Relaxed structures from a DFT study of Si3Ge (P-4m2) with Sn on 2.08% of the Ge sites (2.5×10²⁰ cm⁻³); ordered alloy, periodic array of neutral dopants, at the undoped r2SCAN lattice

They can include metastable forms, forms that only their symmetry keeps from distorting, and reference structures, such as a clean host or a free molecule. Many lattices were held, and may come from another functional.

A doped cell (47 Ge, 144 Si and 1 Sn atoms), relaxed in r2SCAN on the undoped crystal's lattice:
192
Lattice="15.5421 0 0 0 15.5421 0 0 0 16.4779" pbc="T T T"
Sn 0 0 0
Ge 3.914 0 0.001
Ge 7.771 0 -0.001
Ge 11.628 0 0.001
Ge 0 3.914 -0.001
Ge 3.886 3.886 0
Ge 7.771 3.885 -0.001
Ge 11.656 3.886 0
Ge 0 7.771 0.001
Ge 3.885 7.771 0.001
Ge 7.771 7.771 0
Ge 11.657 7.771 0.001
Ge 0 11.628 -0.001
Ge 3.886 11.656 0
Ge 7.771 11.657 -0.001
Ge 11.656 11.656 0
Si 3.885 1.946 1.403
Si 7.771 1.942 1.403
Si 11.657 1.946 1.403
Si 0 5.842 1.404
Si 3.886 5.827 1.402
Si 7.771 5.827 1.402
Si 11.656 5.827 1.402
Si 0 9.7 1.404
Si 3.886 9.715 1.402
Si 7.771 9.715 1.402
Si 11.656 9.715 1.402
Si 3.885 13.596 1.403
Si 7.771 13.6 1.403
Si 11.657 13.596 1.403
Si 0 2.05 1.485
Si 0 13.492 1.485
Si 5.827 1.945 2.747
Si 9.715 1.945 2.747
Si 1.945 5.83 2.748
Si 5.828 5.827 2.745
Si 9.714 5.827 2.745
Si 13.597 5.83 2.748
Si 1.945 9.712 2.748
Si 5.828 9.715 2.745
Si 9.714 9.715 2.745
Si 13.597 9.712 2.748
Si 5.827 13.597 2.747
Si 9.715 13.597 2.747
Si 1.96 1.963 2.776
Si 13.582 1.963 2.776
Si 1.96 13.579 2.776
Si 13.582 13.579 2.776
Si 1.943 0 4.095
Si 5.828 0 4.088
Si 9.715 0 4.088
Si 13.599 0 4.095
Si 1.955 3.9 4.112
Si 5.827 3.887 4.093
Si 9.715 3.887 4.093
Si 13.587 3.9 4.112
Si 1.947 7.771 4.092
Si 5.826 7.771 4.086
Si 9.716 7.771 4.086
Si 13.595 7.771 4.092
Si 1.955 11.642 4.112
Si 13.587 11.642 4.112
Si 5.827 11.655 4.093
Si 9.715 11.655 4.093
Ge 0 0 5.494
Ge 3.888 0 5.496
Ge 7.771 0 5.488
Ge 11.654 0 5.496
Ge 0 3.889 5.5
Ge 3.894 3.895 5.508
Ge 7.771 3.887 5.493
Ge 11.648 3.895 5.508
Ge 0 7.771 5.487
Ge 3.889 7.771 5.496
Ge 7.771 7.771 5.48
Ge 11.653 7.771 5.496
Ge 3.894 11.647 5.508
Ge 11.648 11.647 5.508
Ge 0 11.654 5.5
Ge 7.771 11.655 5.493
Si 0 1.943 6.897
Si 3.888 1.944 6.898
Si 7.771 1.942 6.892
Si 11.654 1.944 6.898
Si 0 5.833 6.896
Si 3.891 5.835 6.905
Si 7.771 5.835 6.888
Si 11.651 5.835 6.905
Si 0 9.709 6.896
Si 3.891 9.707 6.905
Si 7.771 9.707 6.888
Si 11.651 9.707 6.905
Si 0 13.599 6.897
Si 3.888 13.599 6.898
Si 7.771 13.6 6.892
Si 11.654 13.599 6.898
Si 1.944 1.944 8.239
Si 5.832 1.942 8.238
Si 9.711 1.942 8.238
Si 13.599 1.944 8.239
Si 1.942 5.832 8.239
Si 5.837 5.837 8.239
Si 9.705 5.837 8.239
Si 13.6 5.832 8.239
Si 1.942 9.711 8.239
Si 5.837 9.705 8.239
Si 9.705 9.705 8.239
Si 13.6 9.711 8.239
Si 1.944 13.599 8.239
Si 5.832 13.6 8.238
Si 9.711 13.6 8.238
Si 13.599 13.599 8.239
Si 1.943 0 9.581
Si 5.833 0 9.582
Si 9.709 0 9.582
Si 13.599 0 9.581
Si 1.944 3.888 9.58
Si 5.835 3.891 9.572
Si 9.707 3.891 9.572
Si 13.599 3.888 9.58
Si 1.942 7.771 9.586
Si 5.835 7.771 9.59
Si 9.707 7.771 9.59
Si 13.6 7.771 9.586
Si 1.944 11.654 9.58
Si 5.835 11.651 9.572
Si 9.707 11.651 9.572
Si 13.599 11.654 9.58
Ge 0 0 10.983
Ge 3.889 0 10.978
Ge 7.771 0 10.991
Ge 11.654 0 10.978
Ge 0 3.888 10.982
Ge 3.895 3.894 10.97
Ge 7.771 3.889 10.982
Ge 11.647 3.894 10.97
Ge 0 7.771 10.99
Ge 3.887 7.771 10.985
Ge 7.771 7.771 10.997
Ge 11.655 7.771 10.985
Ge 3.895 11.648 10.97
Ge 11.647 11.648 10.97
Ge 0 11.654 10.982
Ge 7.771 11.653 10.982
Si 0 1.943 12.383
Si 7.771 1.947 12.386
Si 3.9 1.955 12.366
Si 11.642 1.955 12.366
Si 0 5.828 12.39
Si 3.887 5.827 12.385
Si 7.771 5.826 12.392
Si 11.655 5.827 12.385
Si 0 9.715 12.39
Si 3.887 9.715 12.385
Si 7.771 9.716 12.392
Si 11.655 9.715 12.385
Si 0 13.599 12.383
Si 3.9 13.587 12.366
Si 7.771 13.595 12.386
Si 11.642 13.587 12.366
Si 5.83 1.945 13.73
Si 9.712 1.945 13.73
Si 1.963 1.96 13.702
Si 13.579 1.96 13.702
Si 1.945 5.827 13.731
Si 5.827 5.828 13.732
Si 9.715 5.828 13.732
Si 13.597 5.827 13.731
Si 1.945 9.715 13.731
Si 5.827 9.714 13.732
Si 9.715 9.714 13.732
Si 13.597 9.715 13.731
Si 1.963 13.582 13.702
Si 5.83 13.597 13.73
Si 9.712 13.597 13.73
Si 13.579 13.582 13.702
Si 2.05 0 14.993
Si 13.492 0 14.993
Si 5.842 0 15.074
Si 9.7 0 15.074
Si 1.946 3.885 15.075
Si 5.827 3.886 15.076
Si 9.715 3.886 15.076
Si 13.596 3.885 15.075
Si 1.942 7.771 15.075
Si 5.827 7.771 15.076
Si 9.715 7.771 15.076
Si 13.6 7.771 15.075
Si 1.946 11.657 15.075
Si 5.827 11.656 15.076
Si 9.715 11.656 15.076
Si 13.596 11.657 15.075
